Relaxed structures from a DFT study of these cases:
- an O vacancy with added SH near the interface of amorphous HfO2 on amorphous In2O3
- an O vacancy near the interface of amorphous HfO2 on amorphous In2O3

They can include metastable forms and reference structures, such as a clean host or a free molecule. Learned potentials proposed many of the starting structures, and made any amorphous part.

A periodic cell (HHf40In52O157S, charge +3), relaxed in r2SCAN:
251
Lattice="11 0 0 0 11 0 0 0 26.2338" pbc="T T T"
Hf 7.701 8.168 0.223
O 5.819 9.511 0.243
Hf 5.459 5.559 0.262
O 9.508 7.203 0.31
O 1.044 0.864 0.519
O 10.909 4.606 0.455
O 3.784 6.529 0.532
In 9.798 0.228 0.632
O 7.704 0.885 0.735
In 1.719 5.747 0.724
O 2.677 3.725 0.954
O 2.788 9.744 1.077
In 0.738 2.893 1.304
In 5.692 0.391 1.359
In 4.279 8.348 1.436
O 3.758 1.335 1.553
O 6.416 7.289 1.65
O 8.635 9.392 1.669
O 9.88 2.013 1.843
In 10.685 8.396 1.899
In 7.904 2.888 1.997
O 5.516 4.677 2.036
O 1.503 7.403 2.128
In 2.107 0.2 2.405
O 6.069 2.078 2.609
In 4.156 3.131 2.647
O 1.017 4.901 2.869
O 0.157 10.273 3.046
O 8.169 4.72 3.078
O 1.356 2.023 3.228
O 5.553 10.219 3.206
In 7.392 9.198 3.287
In 6.388 5.986 3.417
O 4.218 7.534 3.43
In 10.093 5.383 3.522
O 9.979 7.495 3.716
In 2.316 6.535 3.824
In 10.282 1.482 3.855
O 8.235 1.996 4.059
O 3.49 4.55 4.159
O 2.661 10.582 4.426
In 6.309 0.991 4.51
O 7.077 7.607 4.482
O 4.323 2.023 4.608
In 1.555 3.673 4.587
O 10.412 3.499 4.702
In 4.198 9.079 4.872
O 7.782 10.425 4.932
In 0.767 9.663 5.005
In 8.223 3.653 5.381
O 6.349 5.035 5.382
O 2.196 8.122 5.366
O 10.656 0.521 5.642
O 9.181 5.54 5.63
O 1.29 5.64 5.574
In 8.889 7.566 5.581
In 4.748 3.725 5.793
In 3.142 0.928 6.017
O 6.647 2.42 6.181
O 5.036 10.696 6.203
O 1.793 2.628 6.383
O 10.303 8.944 6.429
In 8.918 10.643 6.596
O 4.579 7.892 6.668
In 10.729 4.947 6.903
In 2.605 6.747 7.016
In 6.006 6.318 7.11
O 7.545 7.888 7.155
O 4.155 5.181 7.268
In 0.274 1.652 7.443
O 9.605 3.129 7.371
O 1.816 10.916 7.413
O 4.138 2.296 7.471
In 5.958 1.358 7.814
In 5.759 9.309 7.817
O 1.535 5.067 8.119
O 7.361 10.77 8.087
O 10.054 0.17 8.326
O 10.034 6.413 8.286
In 0.239 9.312 8.387
In 2.968 3.674 8.522
O 7.241 5.144 8.582
O 1.667 7.744 8.674
In 8.227 7.156 9.055
O 5.987 7.685 9.129
O 4.689 10.96 9.097
In 2.654 0.42 9.327
O 1.521 2.191 9.328
In 8.653 3.433 9.275
O 6.599 2.359 9.566
In 0.525 5.902 9.704
O 9.525 8.851 9.65
O 10.423 4.197 9.976
In 8.649 10.796 9.985
O 1.276 10.122 10.135
O 4.055 4.059 10.234
In 6.035 4.482 10.186
O 9.293 1.758 10.635
In 2.124 8.364 10.723
In 5.62 0.839 10.84
O 6.73 10.023 10.939
In 0.335 2.767 11.115
O 3.756 7.316 11.121
O 7.911 7.246 11.209
In 5.792 7.959 11.192
O 7.853 4.251 11.253
O 0.433 7.161 11.342
O 3.529 0.978 11.498
O 1.666 4.748 11.539
O 5.768 5.841 11.814
In 9.675 8.218 11.769
H 3.251 0.163 11.956
In 3.676 5.358 11.977
O 9.112 10.223 12.089
In 8.302 2.609 12.407
O 6.685 1.271 12.52
O 0.943 1.586 12.8
In 7.696 5.766 12.826
O 10.243 3.697 12.886
In 0.25 5.524 12.946
O 4.485 3.65 13.126
In 2.936 2.356 13.248
O 5.562 8.857 13.175
S 2.065 9.034 13.189
In 7.164 10.309 13.176
O 9.521 6.802 13.407
O 0.374 8.956 13.419
In 10.386 10.876 13.554
O 9.262 1.596 14.007
O 7.296 3.718 14.161
O 3.978 6.049 14.164
O 1.628 3.912 14.251
Hf 0.115 2.645 14.621
O 6.542 6.276 14.591
O 3.628 1.045 14.664
O 8.972 9.374 14.666
Hf 5.397 4.381 14.801
O 0.766 6.378 14.785
Hf 4.851 7.955 14.851
O 6.981 0.342 15.104
O 0.48 0.523 15.199
Hf 10.504 7.967 15.281
In 2.301 10.508 15.253
Hf 2.459 5.53 15.547
Hf 7.982 2.245 15.596
O 9.696 3.638 15.662
O 6.481 8.504 15.84
O 1.292 8.714 15.83
O 4.174 9.717 15.767
O 3.634 3.883 15.931
Hf 5.042 0.653 16.148
O 5.955 2.619 16.168
O 9.255 6.485 16.273
O 3.443 7.196 16.377
Hf 8.134 10.076 16.508
O 9.161 0.862 16.58
O 0.914 2.418 16.611
Hf 7.265 6.819 16.56
O 5.786 5.348 16.726
O 10.105 9.389 16.958
Hf 9.428 4.683 17.34
Hf 0.112 0.725 17.441
O 1.744 5.043 17.363
O 8.062 3.195 17.491
O 6.304 10.72 17.462
O 3.714 1.124 17.562
Hf 2.597 3.116 17.641
Hf 2.257 8.314 17.571
O 1.674 10.375 17.724
O 7.907 8.346 17.821
Hf 6.28 3.969 18.034
O 0.553 7.396 18.127
O 7.717 5.583 18.292
O 4.442 3.382 18.545
O 10.64 4.393 18.81
O 8.504 10.389 18.807
O 1.541 1.631 18.936
Hf 9.908 8.607 18.882
O 10.116 1.539 19.044
Hf 6.592 9.674 19.135
O 3.222 9.08 19.222
Hf 2.996 0.148 19.363
Hf 1.181 5.782 19.419
O 3.05 6.479 19.365
O 5.851 7.831 19.376
O 2.181 3.889 19.62
O 5.02 10.744 19.892
O 9.055 7.18 19.95
O 6.137 4.464 20.083
Hf 0.283 2.879 20.153
O 10.542 9.908 20.246
Hf 7.146 6.394 20.275
Hf 8.957 0.593 20.438
Hf 4.138 3.599 20.532
Hf 4.03 7.658 20.535
O 7.233 1.788 20.586
O 0.509 7.411 20.651
O 3.681 1.663 20.795
O 7.224 10.213 21.049
O 0.314 4.876 21.182
O 1.963 10.71 21.191
O 9.62 2.457 21.345
O 8.458 5.105 21.293
O 5.47 6.651 21.535
Hf 5.674 0.747 21.568
Hf 7.483 3.466 21.843
Hf 0.872 9.079 21.758
O 3.246 4.739 21.91
Hf 9.91 6.511 21.871
O 1.125 2.435 21.985
O 7.805 7.562 22.012
O 5.407 2.819 22.148
O 2.787 8.012 22.062
O 9.344 0.098 22.373
O 10.018 8.505 22.646
O 4.277 10.877 22.704
Hf 2.511 1.031 22.796
Hf 8.063 9.54 22.892
Hf 1.351 4.417 23.017
O 6.482 4.777 23.175
O 0.637 6.416 23.213
Hf 10.26 1.744 23.295
Hf 6.529 6.787 23.432
O 6.798 0.313 23.478
O 8.257 2.777 23.518
Hf 4.456 4.402 23.589
O 6.175 8.819 23.642
O 0.842 0.538 23.795
O 3.015 2.821 23.76
O 1.159 8.984 23.842
O 9.184 6.267 23.914
O 10.809 3.61 24.024
O 4.618 6.419 24.069
Hf 2.626 7.28 24.062
O 2.548 5.207 24.443
Hf 5.031 10.285 24.539
Hf 10.466 7.854 24.715
O 3.157 0.448 24.833
O 8.579 9.008 24.805
O 3.516 8.919 24.912
O 9.365 1.077 25.005
Hf 7.441 1.756 25.091
In 9.396 4.69 25.282
O 5.487 1.143 25.54
O 4.975 3.897 25.491
O 6.914 6.547 25.461
Hf 1.775 10.13 25.52
O 1.244 7.295 25.621
In 3.546 2.275 25.836
O 7.854 3.557 26.154
O 10.883 9.51 26.231

A periodic cell (HHf40In52O157S, charge +1), relaxed in r2SCAN:
251
Lattice="11 0 0 0 11 0 0 0 26.2338" pbc="T T T"
O 10.89 9.515 0.007
Hf 7.71 8.179 0.208
O 5.835 9.519 0.241
Hf 5.464 5.564 0.258
O 9.516 7.2 0.292
O 10.934 4.612 0.437
O 1.057 0.868 0.539
In 9.817 0.243 0.621
O 3.798 6.542 0.552
O 7.719 0.89 0.736
In 1.738 5.755 0.698
O 2.692 3.727 0.972
O 2.795 9.728 1.096
In 0.748 2.914 1.342
In 5.708 0.396 1.361
In 4.314 8.358 1.461
O 3.767 1.328 1.567
O 6.43 7.311 1.666
O 8.646 9.386 1.668
O 9.891 2.017 1.852
In 10.687 8.391 1.906
In 7.915 2.894 1.998
O 5.527 4.687 2.04
O 1.488 7.368 2.142
In 2.113 0.193 2.419
O 6.078 2.083 2.609
In 4.167 3.134 2.655
O 1.016 4.862 2.873
O 8.196 4.74 3.035
O 0.17 10.258 3.064
O 1.362 2.01 3.249
O 5.568 10.212 3.196
In 7.405 9.183 3.29
In 6.431 5.975 3.422
O 4.212 7.546 3.448
In 10.108 5.372 3.545
O 9.975 7.485 3.722
In 2.322 6.525 3.843
In 10.279 1.466 3.865
O 8.235 2.012 4.058
O 3.492 4.552 4.163
O 2.666 10.583 4.449
In 6.315 0.988 4.516
O 7.095 7.599 4.496
O 4.329 2.029 4.611
In 1.558 3.663 4.609
O 10.416 3.475 4.704
In 4.204 9.08 4.898
O 7.815 10.438 4.909
In 0.777 9.663 5.035
In 8.254 3.624 5.439
O 6.376 5.032 5.393
O 2.201 8.115 5.385
O 9.203 5.519 5.638
O 1.288 5.633 5.581
In 8.91 7.546 5.604
O 10.655 0.509 5.652
In 4.765 3.737 5.795
In 3.156 0.926 6.048
O 6.66 2.405 6.189
O 5.048 10.704 6.194
O 1.789 2.613 6.399
O 10.321 8.93 6.443
In 8.919 10.6 6.609
O 4.585 7.914 6.691
In 10.742 4.946 6.946
In 6.015 6.329 7.141
In 2.608 6.775 7.069
O 7.572 7.887 7.167
O 4.161 5.197 7.261
O 4.159 2.327 7.445
O 9.606 3.119 7.369
In 0.274 1.621 7.463
O 1.823 10.911 7.454
In 5.953 1.35 7.82
In 5.73 9.31 7.892
O 1.554 5.075 8.127
O 7.351 10.756 8.07
O 10.047 0.139 8.334
O 10.077 6.466 8.263
In 2.965 3.659 8.519
In 0.247 9.277 8.457
O 7.268 5.112 8.572
O 1.688 7.758 8.742
In 8.258 7.148 9.069
O 5.992 7.62 9.11
O 4.652 10.959 9.06
O 1.502 2.185 9.313
In 8.659 3.418 9.293
In 2.617 0.392 9.408
O 6.605 2.322 9.571
In 0.575 5.969 9.711
O 9.533 8.845 9.685
O 10.424 4.259 9.922
In 8.606 10.772 9.987
O 4.06 4.024 10.216
In 6.036 4.453 10.167
O 1.235 10.108 10.232
O 9.313 1.754 10.619
In 5.61 0.789 10.844
O 6.659 9.961 10.833
O 3.709 7.208 10.954
In 2.087 8.408 11.03
In 0.336 2.835 11.085
O 7.947 7.224 11.177
In 5.766 7.927 11.185
O 7.839 4.197 11.258
O 3.545 1.117 11.434
O 0.441 7.14 11.402
O 1.655 4.703 11.532
O 5.771 5.819 11.768
In 9.666 8.236 11.847
H 3.399 0.267 11.938
In 3.677 5.348 11.946
O 9.013 10.275 12.064
In 8.272 2.544 12.415
O 6.694 1.159 12.517
O 0.959 1.581 12.73
In 7.688 5.768 12.775
O 10.23 3.656 12.858
S 3.249 9.494 12.916
In 0.238 5.493 12.965
O 4.485 3.689 13.12
In 2.936 2.401 13.245
O 5.967 8.547 13.236
In 7.214 10.229 13.262
In 10.545 10.978 13.261
O 9.496 6.696 13.399
O 0.009 8.984 13.385
O 9.262 1.535 13.996
O 7.234 3.543 14.144
O 3.962 6.094 14.142
O 1.595 3.9 14.23
Hf 0.07 2.633 14.621
O 6.675 6.073 14.6
O 3.593 1.129 14.715
Hf 5.415 4.347 14.819
O 0.771 6.398 14.774
Hf 4.661 8.045 14.782
O 8.641 9.187 14.77
In 2.221 10.477 14.864
O 0.459 0.55 15.132
Hf 10.454 8.039 15.127
O 6.903 0.355 15.152
Hf 2.443 5.533 15.542
Hf 7.936 2.218 15.602
O 9.666 3.639 15.64
O 1.263 8.805 15.688
O 3.602 3.877 15.916
O 3.94 9.75 15.921
O 6.166 8.393 15.966
Hf 4.947 0.642 16.19
O 5.914 2.621 16.228
O 9.259 6.499 16.288
O 3.384 7.186 16.348
Hf 7.213 6.818 16.485
Hf 8.103 10.092 16.514
O 9.14 0.863 16.584
O 0.888 2.44 16.603
O 5.733 5.354 16.728
O 10.11 9.444 16.918
Hf 9.415 4.719 17.309
Hf 0.093 0.735 17.4
O 1.76 5.059 17.383
Hf 2.265 8.493 17.405
O 8.045 3.221 17.473
O 6.253 10.708 17.484
O 3.705 1.161 17.646
Hf 2.578 3.113 17.644
O 7.897 8.365 17.779
O 1.603 10.422 17.8
Hf 6.261 3.985 18.022
O 0.668 7.484 18.137
O 7.682 5.605 18.268
O 4.411 3.445 18.545
O 10.633 4.439 18.8
Hf 9.922 8.617 18.812
O 8.488 10.385 18.819
O 1.513 1.65 18.944
O 10.098 1.544 19.034
Hf 6.58 9.664 19.13
O 3.185 9.026 19.2
Hf 2.95 0.138 19.369
Hf 1.228 5.813 19.39
O 5.858 7.822 19.387
O 2.145 3.874 19.632
O 3.164 6.266 19.583
O 9.085 7.177 19.913
O 4.979 10.7 19.918
Hf 0.26 2.907 20.131
O 6.145 4.466 20.093
Hf 7.162 6.398 20.238
O 10.53 9.884 20.233
Hf 8.952 0.594 20.425
Hf 4.107 3.651 20.52
Hf 4.045 7.658 20.538
O 7.218 1.788 20.581
O 0.541 7.4 20.667
O 3.682 1.687 20.781
O 7.204 10.226 21.055
O 0.311 4.896 21.187
O 1.952 10.725 21.207
O 9.6 2.473 21.336
O 8.45 5.12 21.301
Hf 5.645 0.76 21.541
O 5.496 6.647 21.554
Hf 0.87 9.078 21.74
Hf 7.468 3.473 21.827
Hf 9.92 6.519 21.843
O 1.103 2.445 21.991
O 3.22 4.715 21.966
O 7.819 7.586 21.989
O 5.392 2.837 22.147
O 2.805 8.025 22.08
O 9.348 0.104 22.363
O 10.028 8.512 22.641
O 4.272 10.903 22.718
Hf 2.496 1.048 22.807
Hf 8.062 9.547 22.877
Hf 1.339 4.432 23.023
O 6.49 4.763 23.207
O 0.622 6.426 23.241
Hf 10.255 1.761 23.277
Hf 6.557 6.777 23.411
O 6.798 0.308 23.492
O 8.243 2.761 23.501
Hf 4.46 4.395 23.6
O 6.187 8.81 23.655
O 0.838 0.56 23.813
O 3.006 2.818 23.796
O 1.167 9 23.835
O 9.161 6.282 23.9
O 10.785 3.625 24.02
O 4.634 6.409 24.084
Hf 2.644 7.29 24.056
O 2.534 5.221 24.471
Hf 5.044 10.293 24.533
Hf 10.476 7.861 24.699
O 8.596 9.023 24.799
O 3.158 0.438 24.851
O 3.532 8.919 24.916
O 9.37 1.087 25.001
Hf 7.447 1.757 25.082
In 9.396 4.718 25.287
O 5.492 1.149 25.548
O 4.968 3.897 25.51
O 6.918 6.555 25.468
Hf 1.788 10.111 25.531
O 1.266 7.338 25.627
In 3.539 2.266 25.852
O 7.865 3.562 26.15

A periodic cell (HHf40In52O157S, charge +1), relaxed in r2SCAN:
251
Lattice="11 0 0 0 11 0 0 0 26.2338" pbc="T T T"
O 10.895 9.507 0.012
Hf 7.716 8.167 0.217
O 5.845 9.507 0.248
Hf 5.489 5.548 0.286
O 9.524 7.188 0.296
O 10.957 4.601 0.434
In 9.83 0.237 0.639
O 1.065 0.859 0.55
O 3.82 6.526 0.557
O 7.729 0.883 0.749
In 1.756 5.744 0.692
O 2.706 3.717 0.982
O 2.804 9.718 1.106
In 5.718 0.384 1.374
In 0.758 2.91 1.36
In 4.324 8.346 1.468
O 3.776 1.317 1.578
O 6.442 7.282 1.667
O 8.653 9.369 1.675
O 9.899 2.011 1.868
In 10.695 8.373 1.908
In 7.923 2.888 2.018
O 5.544 4.665 2.062
O 1.498 7.351 2.14
In 2.122 0.185 2.433
O 6.087 2.066 2.629
In 4.174 3.118 2.675
O 1.022 4.845 2.879
O 8.219 4.745 3.021
O 0.174 10.246 3.054
O 5.576 10.192 3.195
O 1.369 2 3.259
In 7.418 9.177 3.303
In 6.457 5.957 3.437
O 4.218 7.539 3.452
In 10.123 5.367 3.569
O 10.009 7.488 3.749
In 2.332 6.507 3.841
In 10.287 1.467 3.884
O 8.242 2.013 4.078
O 3.5 4.544 4.172
In 6.312 0.972 4.537
O 7.116 7.587 4.5
O 2.657 10.575 4.47
O 4.322 2.016 4.628
In 1.571 3.65 4.622
O 10.429 3.47 4.724
In 4.203 9.072 4.902
O 7.833 10.437 4.909
In 0.765 9.634 5.017
O 6.387 5.013 5.405
O 2.202 8.101 5.383
In 8.261 3.606 5.473
O 9.204 5.51 5.644
O 1.286 5.623 5.581
In 8.92 7.538 5.629
O 10.678 0.498 5.663
In 4.772 3.72 5.81
In 3.161 0.905 6.087
O 6.662 2.385 6.208
O 5.06 10.691 6.169
O 1.801 2.611 6.416
O 10.327 8.931 6.456
In 8.929 10.609 6.614
O 4.583 7.903 6.698
In 10.744 4.932 6.952
In 2.608 6.76 7.059
In 6.014 6.319 7.151
O 7.564 7.878 7.177
O 4.158 5.191 7.255
O 9.6 3.107 7.368
In 0.297 1.616 7.489
O 4.167 2.324 7.468
O 1.846 10.928 7.53
In 5.956 1.335 7.846
In 5.73 9.303 7.898
O 1.551 5.087 8.135
O 7.368 10.745 8.073
O 10.049 0.149 8.344
O 10.066 6.463 8.257
In 2.963 3.661 8.527
In 0.26 9.319 8.456
O 7.264 5.12 8.583
O 1.69 7.766 8.735
O 4.688 10.914 9.023
In 8.254 7.15 9.084
O 5.994 7.619 9.135
O 1.494 2.209 9.323
In 8.636 3.401 9.286
In 2.66 0.429 9.515
O 6.612 2.338 9.577
In 0.541 5.953 9.717
O 9.538 8.841 9.691
O 10.397 4.249 9.907
In 8.611 10.768 9.997
O 4.052 4.125 10.202
In 6.039 4.471 10.191
O 1.226 10.117 10.254
O 9.321 1.749 10.617
In 5.6 0.795 10.863
In 2.096 8.379 10.878
O 6.688 9.978 10.873
In 0.339 2.849 11.075
O 3.747 7.274 11.067
O 7.929 7.226 11.212
In 5.806 7.937 11.215
O 3.61 1.092 11.323
O 7.841 4.204 11.262
O 0.44 7.157 11.393
O 1.637 4.742 11.5
O 5.765 5.822 11.818
In 9.66 8.226 11.858
In 3.66 5.342 11.975
O 9.044 10.282 12.081
In 8.3 2.55 12.403
O 6.707 1.197 12.539
O 0.982 1.587 12.717
H 3.8 10.093 12.674
O 10.247 3.652 12.844
In 7.674 5.725 12.835
In 3.06 2.178 13.037
In 0.24 5.496 12.967
O 4.455 3.655 13.137
O 5.789 8.746 13.244
S 2.84 9.286 13.153
In 10.617 10.973 13.237
In 7.246 10.271 13.272
O 9.479 6.666 13.405
O 10.966 8.957 13.415
O 9.279 1.543 13.989
O 7.27 3.691 14.152
O 1.602 3.931 14.225
O 3.933 6.045 14.155
Hf 0.127 2.644 14.6
O 6.526 6.246 14.596
O 3.658 1.093 14.686
Hf 5.367 4.369 14.816
O 0.756 6.414 14.775
Hf 4.745 7.965 14.837
O 8.62 9.165 14.809
O 0.435 0.557 15.128
Hf 10.46 8.043 15.143
O 6.938 0.376 15.163
In 2.245 10.587 15.204
Hf 2.407 5.501 15.532
Hf 7.974 2.255 15.573
O 9.715 3.641 15.639
O 1.268 8.779 15.719
O 4.03 9.743 15.946
O 3.61 3.882 15.952
O 6.196 8.428 16.055
Hf 5.013 0.651 16.191
O 5.943 2.639 16.197
O 9.258 6.492 16.28
O 3.383 7.164 16.356
Hf 7.239 6.836 16.517
Hf 8.123 10.115 16.534
O 9.14 0.899 16.595
O 0.921 2.41 16.608
O 5.767 5.356 16.729
O 10.137 9.507 16.954
Hf 9.443 4.717 17.307
Hf 0.073 0.732 17.42
O 1.73 5.046 17.383
Hf 2.264 8.434 17.428
O 8.067 3.236 17.456
O 6.296 10.75 17.516
O 3.729 1.172 17.63
Hf 2.593 3.111 17.65
O 1.683 10.449 17.681
O 7.943 8.372 17.806
Hf 6.282 3.987 18.021
O 0.642 7.466 18.144
O 7.703 5.608 18.283
O 4.433 3.447 18.55
O 10.632 4.428 18.82
Hf 9.928 8.621 18.834
O 8.503 10.395 18.845
O 1.515 1.623 18.962
O 10.096 1.556 19.048
Hf 6.598 9.664 19.142
O 3.146 9.036 19.213
Hf 2.969 0.139 19.359
Hf 1.223 5.801 19.404
O 5.865 7.821 19.376
O 2.16 3.868 19.635
O 3.153 6.298 19.55
O 9.088 7.187 19.939
O 4.983 10.674 19.929
Hf 0.272 2.9 20.146
O 6.161 4.462 20.098
O 10.57 9.898 20.226
Hf 7.171 6.395 20.25
Hf 8.955 0.604 20.444
Hf 4.128 3.64 20.527
Hf 4.05 7.665 20.531
O 7.226 1.788 20.594
O 0.546 7.397 20.672
O 3.709 1.678 20.77
O 7.211 10.224 21.067
O 0.324 4.889 21.197
O 1.973 10.727 21.213
O 8.46 5.118 21.31
O 9.611 2.473 21.353
O 5.498 6.653 21.544
Hf 5.652 0.753 21.551
Hf 0.889 9.078 21.743
Hf 7.476 3.474 21.841
Hf 9.93 6.518 21.857
O 1.119 2.441 22
O 3.232 4.711 21.964
O 7.822 7.583 22.007
O 2.816 8.027 22.076
O 5.4 2.831 22.157
O 9.358 0.1 22.374
O 10.039 8.513 22.643
O 4.281 10.905 22.731
Hf 2.502 1.041 22.819
Hf 8.071 9.544 22.891
Hf 1.351 4.426 23.031
O 6.492 4.768 23.205
O 0.645 6.428 23.24
Hf 10.262 1.759 23.295
Hf 6.543 6.783 23.415
O 6.806 0.308 23.503
O 8.248 2.761 23.516
Hf 4.464 4.393 23.609
O 6.19 8.814 23.66
O 0.845 0.559 23.824
O 3.015 2.815 23.803
O 1.178 9.002 23.838
O 9.19 6.278 23.911
O 10.793 3.624 24.024
O 4.625 6.414 24.061
Hf 2.649 7.288 24.055
O 2.542 5.216 24.482
Hf 5.05 10.291 24.546
Hf 10.487 7.859 24.705
O 8.602 9.014 24.807
O 3.164 0.435 24.863
O 3.54 8.915 24.922
O 9.378 1.084 25.015
Hf 7.456 1.755 25.098
In 9.407 4.718 25.304
O 4.981 3.895 25.516
O 6.92 6.548 25.465
Hf 1.797 10.104 25.545
O 5.501 1.143 25.563
O 1.277 7.337 25.631
In 3.551 2.262 25.864
O 7.871 3.562 26.164

A periodic cell (HHf40In52O157S, charge +1), relaxed in r2SCAN:
251
Lattice="11 0 0 0 11 0 0 0 26.2338" pbc="T T T"
O 10.887 9.507 0.003
Hf 7.728 8.155 0.206
Hf 5.574 5.498 0.303
O 9.533 7.179 0.278
O 5.841 9.49 0.26
O 10.971 4.596 0.397
In 1.803 5.702 0.545
O 3.886 6.465 0.523
In 9.834 0.243 0.646
O 1.056 0.851 0.567
O 7.722 0.895 0.754
O 2.705 3.694 0.989
O 2.788 9.683 1.114
In 5.713 0.361 1.386
In 0.744 2.925 1.394
In 4.318 8.305 1.398
O 3.768 1.289 1.585
O 6.489 7.215 1.629
O 8.661 9.376 1.656
O 9.892 2.014 1.894
In 10.724 8.337 1.879
In 7.903 2.87 2.018
O 5.566 4.628 2.085
O 1.503 7.241 2.062
In 2.109 0.165 2.435
O 6.077 2.036 2.641
In 4.177 3.092 2.673
O 0.958 4.746 2.882
O 0.189 10.192 3.044
O 8.177 4.692 3.128
O 5.598 10.178 3.226
O 1.343 1.961 3.286
In 7.477 9.206 3.313
In 6.366 6.011 3.448
O 4.277 7.477 3.392
In 10.11 5.372 3.569
O 10 7.484 3.722
In 2.349 6.447 3.761
In 10.271 1.468 3.923
O 8.229 1.98 4.069
O 3.482 4.529 4.146
O 7.126 7.612 4.487
O 2.67 10.561 4.475
In 6.305 0.957 4.559
O 4.314 2.014 4.632
In 1.564 3.612 4.624
O 10.405 3.453 4.832
In 4.221 9.05 4.839
O 7.842 10.437 4.946
In 0.768 9.596 5.007
O 2.221 8.057 5.249
In 8.162 3.678 5.331
O 6.324 5.059 5.402
O 1.268 5.604 5.523
O 9.169 5.518 5.615
In 8.909 7.539 5.639
O 10.686 0.474 5.681
In 4.744 3.721 5.812
In 3.171 0.886 6.091
O 6.655 2.429 6.189
O 5.068 10.702 6.183
O 1.813 2.572 6.416
O 10.327 8.906 6.448
O 4.574 7.919 6.642
In 8.95 10.582 6.647
In 10.726 4.856 6.859
In 2.581 6.729 6.953
O 4.12 5.196 7.237
In 5.965 6.338 7.17
O 7.53 7.911 7.176
In 0.295 1.609 7.511
O 4.177 2.327 7.47
O 9.68 3.097 7.524
O 1.845 10.889 7.529
In 5.998 1.401 7.866
In 5.709 9.339 7.86
O 1.492 4.998 8.09
O 7.372 10.777 8.095
O 9.929 6.32 8.205
O 10.083 0.112 8.378
In 2.936 3.637 8.532
O 1.605 7.699 8.511
In 0.336 9.322 8.481
O 7.243 5.139 8.598
In 8.207 7.173 9.065
O 5.913 7.662 9.112
O 4.677 10.973 9.067
O 1.505 2.14 9.355
In 8.793 3.591 9.391
In 2.642 0.338 9.488
In 0.529 6.12 9.536
O 6.586 2.343 9.637
O 9.584 8.806 9.669
In 8.636 10.79 9.998
O 4.039 4.153 10.173
In 6.037 4.429 10.181
O 10.527 4.406 10.206
O 1.321 9.989 10.311
O 9.34 1.811 10.631
In 5.608 0.817 10.866
O 6.654 9.977 10.881
In 0.37 2.763 11.143
O 3.544 7.316 11.161
O 7.931 7.262 11.16
In 5.67 7.971 11.179
O 7.845 4.241 11.3
O 3.542 1.217 11.421
O 0.483 6.979 11.406
In 1.92 8.506 11.644
O 5.758 5.873 11.722
In 9.689 8.203 11.795
O 1.853 4.306 11.903
H 3.406 0.415 11.988
In 3.698 5.386 11.962
O 9.049 10.251 12.039
O 6.723 1.175 12.522
In 8.287 2.57 12.45
O 0.938 1.523 12.835
In 7.66 5.857 12.763
O 10.227 3.604 12.936
In 0.235 5.405 12.938
S 3.48 9.701 13.04
O 4.546 3.727 13.148
In 2.862 2.585 13.233
O 6.033 8.49 13.241
O 0.195 8.95 13.218
In 7.214 10.231 13.212
O 9.519 6.733 13.397
In 10.463 10.902 13.401
O 9.229 1.51 14.039
O 7.239 3.521 14.185
O 4.002 6.136 14.183
O 1.537 3.901 14.453
O 6.724 6.061 14.624
Hf 0.056 2.591 14.683
O 0.837 6.438 14.68
O 8.835 9.328 14.678
O 3.582 1.269 14.756
Hf 5.44 4.352 14.842
Hf 4.703 8.082 14.815
In 2.258 10.599 14.933
O 6.896 0.336 15.149
Hf 10.513 8.007 15.091
O 0.422 0.513 15.218
Hf 7.93 2.211 15.635
Hf 2.468 5.553 15.558
O 1.292 8.833 15.627
O 9.648 3.618 15.678
O 6.286 8.443 15.912
O 3.638 3.924 15.956
O 3.967 9.785 15.98
Hf 4.958 0.681 16.195
O 5.923 2.631 16.27
O 9.3 6.514 16.278
O 3.424 7.223 16.376
Hf 7.25 6.818 16.503
Hf 8.124 10.079 16.495
O 9.125 0.85 16.623
O 0.868 2.415 16.677
O 5.758 5.387 16.758
O 10.129 9.427 16.926
Hf 9.426 4.715 17.327
O 1.759 5.074 17.387
Hf 2.275 8.529 17.381
Hf 0.073 0.72 17.456
O 8.051 3.225 17.515
O 6.285 10.739 17.494
Hf 2.583 3.119 17.649
O 3.714 1.187 17.666
O 7.923 8.371 17.778
O 1.633 10.451 17.774
Hf 6.269 4 18.042
O 0.695 7.492 18.111
O 7.715 5.618 18.279
O 4.415 3.466 18.559
O 10.642 4.453 18.817
Hf 9.949 8.618 18.82
O 8.516 10.383 18.836
O 1.51 1.637 18.998
O 10.081 1.58 19.062
Hf 6.602 9.682 19.127
O 3.175 9.036 19.187
Hf 2.961 0.153 19.375
Hf 1.246 5.822 19.38
O 5.874 7.835 19.356
O 2.149 3.878 19.633
O 3.185 6.254 19.596
O 9.086 7.2 19.927
O 4.985 10.689 19.933
O 6.156 4.478 20.105
Hf 0.263 2.918 20.151
Hf 7.174 6.412 20.24
O 10.573 9.914 20.213
Hf 8.949 0.611 20.442
Hf 4.112 3.671 20.529
Hf 4.058 7.679 20.505
O 7.222 1.804 20.599
O 0.539 7.415 20.633
O 3.711 1.7 20.778
O 7.212 10.244 21.064
O 0.323 4.905 21.197
O 1.973 10.741 21.224
O 8.46 5.13 21.302
O 9.6 2.488 21.367
Hf 5.644 0.775 21.543
O 5.503 6.669 21.519
Hf 0.885 9.091 21.72
Hf 7.476 3.489 21.844
Hf 9.936 6.523 21.838
O 1.115 2.455 22.004
O 3.217 4.717 21.989
O 7.82 7.593 22.002
O 2.817 8.056 22.043
O 5.395 2.853 22.164
O 9.36 0.109 22.374
O 10.041 8.52 22.626
O 4.281 10.928 22.738
Hf 2.491 1.052 22.829
Hf 8.071 9.553 22.882
Hf 1.345 4.436 23.029
O 6.488 4.786 23.205
O 0.677 6.457 23.21
Hf 10.254 1.773 23.3
Hf 6.511 6.806 23.388
O 6.811 0.325 23.518
O 8.237 2.789 23.535
Hf 4.468 4.391 23.614
O 6.184 8.835 23.649
O 0.835 0.587 23.839
O 3.01 2.82 23.816
O 1.182 9.034 23.81
O 9.235 6.281 23.896
O 10.783 3.64 24.012
O 4.591 6.426 23.991
Hf 2.65 7.308 24.007
O 2.516 5.228 24.518
Hf 5.046 10.304 24.541
Hf 10.492 7.872 24.679
O 8.605 9.013 24.794
O 3.155 0.426 24.871
O 3.546 8.911 24.918
O 9.369 1.107 25.029
Hf 7.443 1.761 25.099
In 9.398 4.724 25.294
O 6.923 6.556 25.422
O 4.986 3.881 25.513
Hf 1.791 10.088 25.547
O 5.493 1.135 25.579
O 1.296 7.387 25.603
In 3.541 2.248 25.87
O 7.835 3.605 26.185
